Relaxed point defects in AgIn2AsS2 (I-4m2)

Each is one defect in a periodic cell, named by the atoms that it adds and removes. Nearby atoms may have rearranged, and its site needn't be the most stable one. Unless it was free, the lattice is the bulk crystal's, which may come from another functional.

One Ag vacancy (Ag9As10In20S20), relaxed in r2SCAN+rVV10:
59
Lattice="6.2293 2.0764 8.8802 6.2293 -6.2293 -8.8802 16.6115 0 -17.7604" pbc="T T T"
In 18.636 -2.064 -20.606
Ag 20.762 -4.125 -17.756
Ag 16.626 -4.044 -17.826
Ag 25.01 -4.161 -17.677
S 27.15 -4.154 -16.366
S 18.515 0.002 -16.373
S 14.569 -4.152 -16.291
S 22.854 -4.157 -16.3
S 18.681 -4.138 -16.292
In 22.835 -2.076 -14.875
In 14.559 -2.021 -14.923
In 18.677 -2.009 -14.919
As 12.483 -2.068 -13.332
As 16.616 -2.083 -13.313
As 20.748 -2.053 -13.321
As 24.929 -2.054 -13.329
In 16.615 -4.161 -11.756
In 12.45 -4.146 -11.76
In 20.759 -4.144 -11.771
In 12.455 0.016 -11.77
In 16.627 0.005 -11.761
In 20.823 0.015 -11.721
S 10.373 -4.157 -10.344
S 14.531 -4.16 -10.337
S 18.692 -4.179 -10.329
S 10.38 0.03 -10.342
S 14.535 0.012 -10.344
S 18.702 0.011 -10.338
S 22.846 0.158 -10.282
Ag 10.361 -2.065 -8.885
Ag 14.535 -2.07 -8.874
Ag 18.726 -2.077 -8.88
S 8.282 -2.08 -7.423
S 12.45 -2.068 -7.418
S 16.626 -2.078 -7.422
In 8.286 -4.208 -6.049
In 12.445 -4.155 -5.993
In 16.613 -4.169 -6.01
In 8.317 -0.008 -6.001
In 12.457 0.015 -5.996
In 16.614 -0.004 -5.991
As 10.35 -4.162 -4.456
As 14.537 -4.153 -4.449
As 6.224 -4.146 -4.444
As 6.232 0.001 -4.44
As 10.386 -0.029 -4.418
As 14.533 -0.018 -4.425
In 6.228 -2.08 -2.87
In 10.43 -2.112 -2.838
In 14.475 -2.096 -2.836
S 8.309 -2.102 -1.458
S 4.143 -2.046 -1.463
S 12.454 -2.257 -1.398
Ag 12.457 -0.122 -0.081
Ag 8.301 -0.025 0.014
Ag 4.042 0.014 0.079
S 6.202 -0.001 1.45
S 10.398 -0.013 1.451
In 10.39 -2.132 2.837
